Relaxed structures: amorphous Sn54Ga36Zn10 oxide

A learned potential made each cell by melting and quenching, and DFT then relaxed it at 0 K.

A cell of the glass, with its volume free (Ga14O65Sn20Zn4), relaxed in r2SCAN+rVV10:
103
Lattice="10.8066 0 0 0 10.8066 0 0 0 10.8066" pbc="T T T"
O 9.521 9.982 0.22
O 0.385 4.495 0.324
O 7.233 7.465 0.392
Ga 9.557 3.489 0.484
Ga 7.803 9.16 0.468
O 1.08 0.268 0.708
Zn 4.599 6.451 0.673
O 4.175 0.075 0.832
O 5.951 5.071 0.864
O 7.119 1.453 1.162
Sn 5.997 3.118 1.151
O 4.618 8.329 1.164
Ga 10.169 0.677 1.268
Sn 2.666 1.322 1.332
O 8.909 5.132 1.29
Sn 10.692 6.224 1.462
O 4.204 2.648 1.999
O 9.768 2.364 2.096
O 1.396 7.386 2.051
O 7.864 9.982 2.156
O 9.258 7.473 2.444
Ga 4.262 9.637 2.45
O 1.688 2.731 2.613
O 10.745 10.407 2.927
O 2.73 10.751 2.934
O 6.706 2.956 3.126
Sn 7.171 0.916 3.163
O 0.252 5.165 3.252
O 3.65 5.334 3.329
Ga 2.524 6.855 3.286
Ga 7.917 6.714 3.47
Sn 9.193 9.241 3.5
O 5.452 10.673 3.46
O 6.458 5.666 3.587
Sn 10.608 3.194 3.74
Sn 3.278 3.339 3.682
O 3.953 8.068 3.775
O 8.674 0.198 4.364
O 7.522 8.318 4.361
Sn 1.331 10.757 4.364
Ga 4.949 5.89 4.588
O 8.858 2.688 4.71
O 8.744 5.606 4.728
O 0.856 1.829 4.847
Sn 7.324 3.993 4.784
O 10.31 8.248 4.843
O 4.027 1.983 4.955
O 1.912 6.97 5.049
Sn 10.793 6.216 5.094
Ga 4.951 0.379 5.218
O 6.639 1.317 5.353
O 5.371 4.267 5.4
O 3.061 10.339 5.522
O 2.585 3.965 5.557
O 10.804 4.252 5.626
Sn 3.545 8.331 5.766
Ga 7.061 8.81 6.094
O 5.348 9.51 6.107
O 4.609 6.692 6.247
O 0.621 10.163 6.175
Sn 8.449 1.085 6.253
Ga 4.126 3.326 6.44
Sn 1.08 2.936 6.63
Ga 10.15 8.843 6.705
O 8.502 9.838 6.735
O 7.724 4.046 6.809
O 10.091 6.83 6.883
O 10.188 1.678 7.055
Zn 8.408 5.83 7.165
O 7.132 7.325 7.156
O 2.494 1.613 7.301
O 5.29 2.323 7.48
O 2.607 8.494 7.482
Sn 2.162 10.434 7.574
Ga 5.595 6.711 7.925
O 7.825 1.539 8.262
O 3.378 3.888 8.261
Sn 6.818 3.306 8.455
O 10.622 8.651 8.503
O 0.616 3.276 8.582
O 1.348 5.952 8.583
O 3.898 10.797 8.76
Ga 10.516 1.641 8.88
Sn 3.877 2.009 8.95
O 6.225 5.243 8.87
Ga 10.533 6.787 8.851
O 0.828 0.164 8.964
O 8.97 5.834 9.083
Zn 2.707 7.191 9.204
O 4.699 7.651 9.204
Sn 1.929 4.39 9.751
Zn 7.224 0.909 10.047
O 5.572 2.418 10.029
O 2.453 8.888 10.148
O 6.518 9.942 10.149
Sn 4.501 9.439 10.222
O 7.839 3.632 10.295
Sn 0.539 9.386 10.306
O 9.717 1.784 10.489
O 2.613 2.48 10.455
Sn 7.595 5.683 10.542
O 3.047 5.736 10.682
O 10.688 7.436 10.676

A cell of the glass, with its volume free (Ga12O62Sn20Zn4), relaxed in r2SCAN+rVV10:
98
Lattice="10.6938 0 0 0 10.6938 0 0 0 10.6938" pbc="T T T"
O 0.404 6.883 0.236
O 9.18 9.35 0.282
O 6.207 3.258 0.368
Ga 2.684 1.584 0.454
O 4.811 8.156 0.451
O 3.122 3.463 0.626
Sn 7.063 5.293 0.563
O 8.875 4.511 0.668
Sn 10.148 2.901 1.033
Sn 5.022 10.193 0.96
Sn 8.402 0.295 1.154
O 0.989 1.423 1.265
O 1.201 9.16 1.303
O 4.243 1.298 1.653
O 5.24 5.142 1.661
O 6.95 6.976 1.736
Zn 2.34 4.771 2.005
O 2.858 6.697 2.012
O 8.522 2.119 2.06
Sn 4.964 3.114 2.065
O 6.674 10.643 2.129
O 0.505 4.13 2.236
Sn 4.845 7.117 2.249
Sn 0.85 7.343 2.226
Ga 0.918 10.649 2.447
O 9.675 6.637 2.578
O 4.745 9.131 2.847
O 9.777 10.464 2.832
O 3.443 3.731 3.237
O 8.228 4.732 3.589
Sn 7.798 6.737 3.557
O 2.039 0.457 3.741
O 6.032 2.877 3.682
O 7.762 8.801 3.687
O 1.228 6.056 3.833
Sn 10.292 4.845 3.886
O 0.821 8.595 3.938
Sn 7.982 2.656 3.976
O 5.757 6.814 4.148
Sn 6.202 10.027 4.06
O 9.957 2.751 4.219
Sn 9.597 9.185 4.436
O 7.429 0.795 4.795
O 4.817 0.612 4.89
O 9.187 7.172 4.988
Sn 3.427 4.24 5.095
Ga 1.849 7.353 5.1
O 3.448 6.186 5.292
O 1.516 3.966 5.401
Sn 2.975 10.666 5.368
O 3.162 8.66 5.543
Zn 0.312 2.267 5.692
Ga 4.785 7.479 5.728
Ga 6.04 1.805 5.869
O 7.416 3.144 5.939
O 9.947 4.869 5.888
O 5.921 9.012 5.888
O 4.445 2.961 6.228
O 1.832 1.371 6.316
O 9.808 9.288 6.367
O 0.974 6.837 6.643
Ga 0.889 4.95 6.938
Sn 9.675 7.251 6.949
O 7.93 5.995 7.076
Sn 8.704 4.004 7.259
O 3.687 0.248 7.397
O 10.113 2.541 7.452
O 4.963 6.759 7.474
O 6.432 0.873 7.557
Ga 5.972 9.745 7.619
Sn 3.134 2.218 7.67
O 2.335 4.154 7.838
Ga 6.68 6.578 8.214
O 10.175 5.398 8.263
O 7.163 8.449 8.368
O 4.663 9.122 8.739
O 7.535 3.623 8.816
O 9.902 8.122 8.753
Ga 2.919 9.987 8.82
Zn 0.023 1.39 8.887
O 4.669 2.621 8.967
O 2.31 8.209 9.149
O 1.012 10.414 9.056
Sn 6.556 1.998 9.321
O 2.005 2.114 9.374
Sn 4.082 7.278 9.378
Ga 2.06 4.099 9.721
O 5.785 5.896 9.724
Ga 8.334 8.338 9.749
O 3.168 5.607 9.925
Zn 4.639 4.281 9.967
O 8.217 6.499 9.976
Sn 0.582 8.758 10.078
Ga 9.947 5.592 10.158
O 0.353 4.018 10.271
O 6.656 0.288 10.374
O 9.351 1.495 10.407
O 3.392 10.643 10.514

A cell of the glass, with its volume free (Ga14O65Sn20Zn4), relaxed in r2SCAN+rVV10:
103
Lattice="10.8134 0 0 0 10.8134 0 0 0 10.8134" pbc="T T T"
O 9.757 0.524 0.016
O 2.112 1.324 0.102
Sn 9.584 6.404 0.072
O 7.876 7.595 0.149
O 0.088 3.222 0.25
Sn 8.694 9.514 0.27
O 6.958 10.552 0.707
Ga 0.308 1.493 0.767
O 3.016 4.814 0.76
Zn 1.15 4.395 1.345
O 2.24 7.461 1.262
Sn 3.004 10.804 1.297
O 8.9 5.023 1.393
Ga 0.633 8.353 1.371
O 1.09 10.16 1.381
O 8.081 2.274 1.538
Sn 7.168 4 1.514
O 6.064 5.698 1.836
O 5.286 3.292 1.943
O 10.206 7.103 1.921
Ga 4.248 4.866 2.086
O 3.984 9.408 2.331
O 9.048 9.909 2.269
Sn 7.697 0.678 2.528
O 0.566 1.537 2.628
O 5.719 0.823 2.912
O 3.207 1.127 2.991
O 0.509 4.733 3.132
Sn 2.889 7.863 3.151
O 3.024 3.706 3.277
Sn 9.516 5.599 3.296
O 4.146 6.342 3.274
Ga 4.593 2.367 3.351
O 0.98 8.781 3.412
Ga 6.082 6.576 3.483
O 8.025 6.957 3.541
Sn 10.764 10.573 3.509
O 7.979 4.228 3.72
O 6.081 8.426 3.763
O 9.262 1.123 3.95
Ga 1.784 2.041 3.992
Sn 5.033 10.084 4.032
Ga 1.986 4.823 4.418
O 1.832 6.746 4.513
O 7.207 10.488 4.576
Sn 7.947 8.572 4.672
O 3.496 8.905 4.846
O 1.361 0.377 4.942
O 9.814 9.251 4.886
O 5.227 3.036 4.956
Ga 0.366 7.899 5.071
O 10.064 6.387 5.215
O 6.085 5.89 5.255
O 1.406 3.24 5.367
O 4.322 0.414 5.509
Ga 8.404 0.859 5.512
Sn 6.968 4.123 5.464
O 7.341 2.201 6.034
O 3.096 5.165 5.97
Ga 2.6 10.195 5.991
Zn 3.052 7.072 6.185
O 7.262 8.335 6.511
O 1.375 8.657 6.51
Sn 5.338 1.828 6.653
O 8.344 4.764 6.836
O 8.758 0.034 7.041
Zn 6.024 6.806 6.979
Ga 9.844 5.857 7.061
Sn 2.244 3.93 7.235
O 3.469 2.255 7.277
O 4.371 7.815 7.275
O 5.96 3.597 7.591
O 0.54 4.975 7.69
O 5.893 0.242 7.846
O 9.89 7.532 7.83
Ga 7.292 9.676 7.757
O 3.03 10.381 7.885
O 9.549 2.839 8.411
Sn 0.417 8.808 8.414
O 6.638 6.017 8.609
O 0.436 10.788 8.554
O 1.414 2.736 8.659
Sn 7.706 3.932 8.692
Sn 9.389 0.896 8.823
O 3.259 4.963 8.817
Sn 4.039 8.848 8.924
Sn 2.744 1.284 8.983
O 8.541 9.816 9.145
O 2.131 8.042 9.244
O 6.097 8.963 9.162
O 7.532 1.74 9.349
Ga 0.027 3.966 9.321
Zn 4.85 4.003 9.36
O 9.224 5.16 9.368
O 4.541 2.032 9.733
Sn 5.98 0.628 9.926
Ga 6.34 7.197 9.949
Sn 2.651 6.29 10.271
O 4.468 7.28 10.279
O 6.571 4.105 10.379
O 4.101 10.371 10.388
O 0.696 5.676 10.47
O 10.428 8.398 10.517

A cell of the glass, with its volume free (Ga12O62Sn20Zn4), relaxed in r2SCAN+rVV10:
98
Lattice="10.6781 0 0 0 10.6781 0 0 0 10.6781" pbc="T T T"
O 6.636 6.462 0.045
O 9.525 6.891 0.188
O 9.938 4.234 0.311
O 9.217 1.234 0.426
O 6.582 1.884 0.568
Sn 2.959 3.115 0.567
O 4.658 4.336 0.65
Sn 6.637 8.491 0.704
Sn 0.337 0.283 0.893
O 4.741 7.857 0.909
Sn 2.736 8.371 1.044
O 0.963 7.353 1.262
O 7.617 4.229 1.385
O 4.312 0.399 1.727
Sn 9.109 2.843 1.704
O 6.965 10.227 1.802
O 1.55 4.817 1.902
Ga 9.741 7.71 1.946
O 1.868 10.042 1.852
O 9.905 9.633 2.006
O 7.875 7.903 2.14
O 0.14 1.811 2.283
Sn 6.004 1.213 2.407
O 2.735 2.607 2.515
Ga 8.522 10.382 2.915
Zn 2.776 0.618 2.956
O 8.043 1.539 3
O 5.385 2.988 2.984
Ga 0.957 3.303 3.035
Sn 6.547 4.613 3.001
O 2.851 7.69 2.991
Ga 1.4 6.419 3.054
O 4.84 5.564 3.203
O 9.876 3.985 3.303
O 10.316 6.766 3.454
Zn 3.765 3.858 3.69
O 7.697 6.007 3.74
Zn 7.434 7.869 4.078
O 5.531 8.548 4.212
O 2.524 5.594 4.414
Sn 4.174 7.008 4.368
O 5.846 0.733 4.459
O 7.454 3.653 4.537
O 8.377 9.515 4.527
O 1.275 2.948 4.832
Sn 9.075 5.057 4.843
O 2.978 0.402 4.866
Ga 6.906 2.058 5.261
Sn 4.639 10.008 5.385
O 0.111 0.086 5.574
O 3.782 3.534 5.608
O 0.245 5.704 5.831
O 3.638 8.218 5.9
O 5.65 6.069 6.014
O 8.412 6.918 5.974
Sn 1.566 1.283 6.095
Sn 1.891 4.526 6.068
O 8.287 1.246 6.226
Sn 9.096 10.049 6.298
O 8.967 4.349 6.777
O 6.338 2.904 6.888
Sn 4.956 4.374 6.934
O 7.092 9.184 7.076
O 4.699 -0.001 7.206
O 3.182 5.572 7.223
O 1.732 2.976 7.303
Sn 6.789 7.192 7.273
Sn 9.907 6.579 7.355
Ga 3.336 7.395 7.571
O 9.826 8.659 7.595
Sn 8.337 2.698 7.798
O 1.815 0.627 7.978
O 1.75 8.073 7.992
Ga 6.175 10.397 8.196
O 10.04 2.008 8.466
O 5.039 7.36 8.474
O 8.16 6.498 8.561
O 7.363 1.051 8.688
O 0.188 5.742 8.802
Ga 1.665 9.686 8.773
O 5.136 4.576 8.892
Ga 1.067 2.369 8.955
O 7.547 3.717 9.419
Zn 9.578 8.48 9.602
O 1.867 4.004 9.869
O 4.211 2.066 9.987
O 0.299 9.708 10.013
O 5.72 10.112 9.998
Ga 5.809 3.194 10.133
O 3.038 9.585 10.086
Sn 4.702 6.128 10.231
O 7.997 9.322 10.163
Sn 8.311 5.348 10.347
O 2.778 6.616 10.415
Ga 4.168 0.286 10.528
Ga 7.64 0.498 10.452
O 1.639 1.565 10.61
Sn 0.86 5.622 10.671

A cell of the glass, with its volume free (Ga14O64Sn20Zn3), relaxed in r2SCAN+rVV10:
101
Lattice="10.6984 0 0 0 10.6984 0 0 0 10.6984" pbc="T T T"
O 7.482 9.43 0.031
O 0.939 1.866 0.074
Zn 10.437 3.513 0.483
O 4.012 8.03 0.493
O 3.545 5.066 0.574
O 10.45 10.213 0.618
O 3.915 2.554 0.687
O 6.288 4.56 0.791
Sn 7.994 5.829 0.791
O 0.91 5 0.944
O 6.271 1.264 1.091
O 9.439 7.48 1.293
O 1.589 7.537 1.409
Ga 8.021 1.464 1.65
O 2.613 10.437 1.617
Sn 4.383 0.858 1.674
O 6.716 7.147 1.659
Sn 0.886 0.816 1.753
O 9.77 2.187 1.998
Ga 2.753 4.172 2.032
O 9.185 5.071 2.27
Sn 3.232 8.496 2.336
Zn 7.787 8.629 2.346
Sn 0.207 6.332 2.416
O 1.998 2.522 2.465
Ga 6.054 4.364 2.635
O 8.12 10.555 2.624
O 7.27 2.891 2.831
O 4.786 9.785 2.869
O 4.319 4.006 3.114
O 2.035 5.571 3.21
Sn 9.023 3.46 3.538
O 4.558 1.481 3.71
O 4.296 7.214 3.658
O 0.826 0.634 3.754
O 0.215 3.89 4.016
O 1.945 8.393 3.989
O 6.51 5.403 4.077
Ga 1.296 2.428 4.176
O 10.25 6.708 4.254
O 7.619 8.068 4.285
Ga 8.358 0.198 4.39
Ga 5.985 7.183 4.547
O 9.19 1.801 4.804
Sn 4.815 10.499 4.83
Sn 2.784 6.529 4.861
O 9.678 9.7 4.857
Sn 4.342 3.159 4.953
O 8.69 4.46 5.224
Sn 1.018 9.866 5.169
O 6.784 0.418 5.324
O 2.524 2.539 5.486
Ga 10.47 5.07 5.51
Sn 9.204 7.896 5.577
O 2.897 10.393 5.617
O 3.943 4.988 5.703
O 5.382 8.812 5.714
O 6.128 3.277 5.915
Ga 7.089 4.879 6
O 1.383 5.782 6.055
O 6.099 6.45 6.402
O 4.587 1.306 6.464
Ga 9.916 2.029 6.508
O 0.424 8.5 6.488
O 0.622 0.78 6.575
O 0.175 3.578 6.634
O 9.744 6.318 6.788
O 3.185 7.286 6.821
Sn 6.489 1.599 7.004
Sn 2.625 1.127 7.123
Ga 4.469 5.989 7.254
O 8.018 8.119 7.261
Ga 6.29 8.755 7.338
O 8.362 1.984 7.522
Sn 1.113 7.049 7.658
O 7.767 4.79 7.857
O 6.47 10.558 8.058
Ga 1.136 3.663 8.21
O 2.661 2.701 8.321
Ga 8.566 6.479 8.252
O 2.456 10.441 8.535
O 4.675 5.179 8.839
O 1.486 5.357 8.838
O 5.211 8.206 8.757
O 9.654 9.985 8.753
O 10.278 2.752 8.901
Ga 8.29 3.325 8.942
O 6.243 2.471 9.064
O 10.218 7.209 9.124
O 2.143 7.816 9.29
Sn 3.609 9.198 9.493
Sn 10.294 0.857 9.677
O 7.723 6.983 9.838
Sn 6.63 0.425 9.985
Sn 4.881 3.782 10.167
Sn 9.37 8.659 10.274
O 8.413 1.469 10.378
O 8.857 4.36 10.385
O 4.704 10.598 10.444
Sn 2.161 6.279 10.57
Zn 6.02 7.885 10.651
